Relaxed structures: R-3 ScCl3(0001) on R-3m Ca2Pt3O8(0001)

1 cell of ScCl3(0001) on 1 of Ca2Pt3O8(0001), with [2-1-10] along [1-210]; the film is strained by −1.9% and −1.9% in the plane and +1.4% along its normal. The learned potential PET-MAD placed the film on the substrate, for up to three pairs of terminations. DFT then relaxed up to 6 Å on each side of the interface, with the rest of the substrate held and the rest of the film rigid, and the same atoms of each slab alone.

The interface (10 Ca, 24 Cl, 40 O, 15 Pt and 8 Sc atoms), relaxed in r2SCAN+rVV10:
97
Lattice="6.2275 0 0 -3.1138 5.3932 0 0 0 60.48" pbc="T T F"
Ca 6.223 0.005 6.827
O 1.746 1.011 7.472
O 4.475 1.016 7.468
O 3.114 3.379 7.471
O 0.001 3.599 7.547
Pt 3.113 0.012 8.536
Pt 1.563 2.697 8.536
Pt 4.664 2.698 8.536
O 3.111 1.802 9.525
O -0.001 1.978 9.611
O -1.403 4.41 9.615
O 1.402 4.41 9.612
Ca 0 0.002 10.796
Ca 0 3.596 11.402
O 0 1.61 12.549
O -1.72 4.588 12.549
O 1.72 4.588 12.549
O 3.114 1.798 12.677
Pt 1.557 0.899 13.641
Pt 4.671 0.899 13.641
Pt 3.114 3.595 13.641
O 0 0 14.604
O 3.114 0.188 14.732
O 1.72 2.603 14.732
O 4.508 2.603 14.732
Ca 0 3.595 15.866
Ca 3.114 1.798 16.519
O -1.394 2.791 17.652
O 1.394 2.791 17.652
O 0 5.205 17.652
O 0 0 17.78
Pt 0 1.798 18.744
Pt -1.557 4.494 18.744
Pt 1.557 4.494 18.744
O 0 3.595 19.708
O 1.394 0.805 19.835
O 4.833 0.805 19.835
O 3.114 3.783 19.835
Ca 3.114 1.798 20.969
Ca 0 0 21.622
O 1.72 0.993 22.755
O 4.508 0.993 22.755
O 3.114 3.408 22.755
O 0 3.595 22.883
Pt 3.114 0 23.847
Pt -1.557 2.697 23.847
Pt 1.557 2.697 23.847
O 3.114 1.798 24.811
O 0 1.986 24.938
O -1.394 4.4 24.938
O 1.394 4.4 24.938
Ca 0 0 26.08
Ca 0 3.595 26.716
O -0.004 1.616 27.859
O -1.711 4.588 27.859
O 1.717 4.581 27.859
O 3.114 1.797 27.97
Pt 1.561 0.904 28.937
Pt 4.663 0.899 28.937
Pt 3.118 3.588 28.937
O -3.113 5.392 29.899
O 3.107 0.176 29.972
O 1.714 2.613 29.972
O 4.521 2.601 29.972
Ca 0.001 3.595 30.833
Cl 4.229 0.11 32.982
Cl 1.099 1.674 32.981
Cl 4.02 3.603 32.981
Sc 3.115 1.796 34.439
Sc -3.111 5.391 34.465
Cl 2.046 0.07 35.853
Cl 5.145 1.732 35.852
Cl 2.156 3.585 35.853
Cl 0.915 1.807 38.896
Cl -1.998 3.697 38.896
Cl 1.094 5.278 38.895
Sc 0.003 3.594 40.346
Sc -3.11 5.391 40.324
Cl -0.911 1.784 41.774
Cl 2.028 3.705 41.772
Cl -1.105 5.292 41.774
Cl 4.029 0.009 44.846
Cl 1.116 1.899 44.847
Cl 4.207 3.48 44.846
Sc 3.117 1.796 46.297
Sc 0.003 3.594 46.275
Cl -1.086 1.907 47.723
Cl 2.008 3.494 47.724
Cl -0.911 5.38 47.725
Cl 4.215 0.091 50.796
Cl 1.095 1.695 50.793
Cl 4.044 3.594 50.794
Sc 3.115 1.793 52.223
Sc 3.116 5.387 52.223
Cl 2.023 0.099 53.656
Cl 5.134 1.695 53.655
Cl 2.194 3.59 53.657

The strained slab of R-3 ScCl3(0001) alone (24 Cl and 8 Sc atoms), relaxed in r2SCAN+rVV10:
32
Lattice="6.2275 0 0 -3.1138 5.3932 0 0 0 34.56" pbc="T T F"
Cl 4.215 0.102 6.937
Cl 1.101 1.697 6.937
Cl 4.042 3.596 6.938
Sc 0.005 0.001 8.374
Sc 3.119 1.799 8.371
Cl 2.026 0.098 9.801
Cl 5.138 1.701 9.802
Cl 2.193 3.594 9.8
Cl 0.918 1.808 12.862
Cl -1.996 3.698 12.862
Cl 1.096 5.279 12.861
Sc 0.006 0 14.29
Sc 0.006 3.595 14.312
Cl -0.908 1.785 15.74
Cl 2.031 3.706 15.738
Cl -1.103 5.293 15.74
Cl 4.031 0.011 18.813
Cl 1.118 1.901 18.813
Cl 4.21 3.481 18.812
Sc 0.006 3.595 20.241
Sc 3.12 1.797 20.263
Cl -1.083 1.908 21.689
Cl 2.011 3.495 21.691
Cl -0.908 5.381 21.691
Cl 4.217 0.093 24.762
Cl 1.097 1.696 24.76
Cl 4.046 3.595 24.76
Sc 3.118 1.794 26.189
Sc -3.109 5.388 26.189
Cl 2.026 0.1 27.623
Cl 5.136 1.696 27.621
Cl 2.197 3.591 27.623
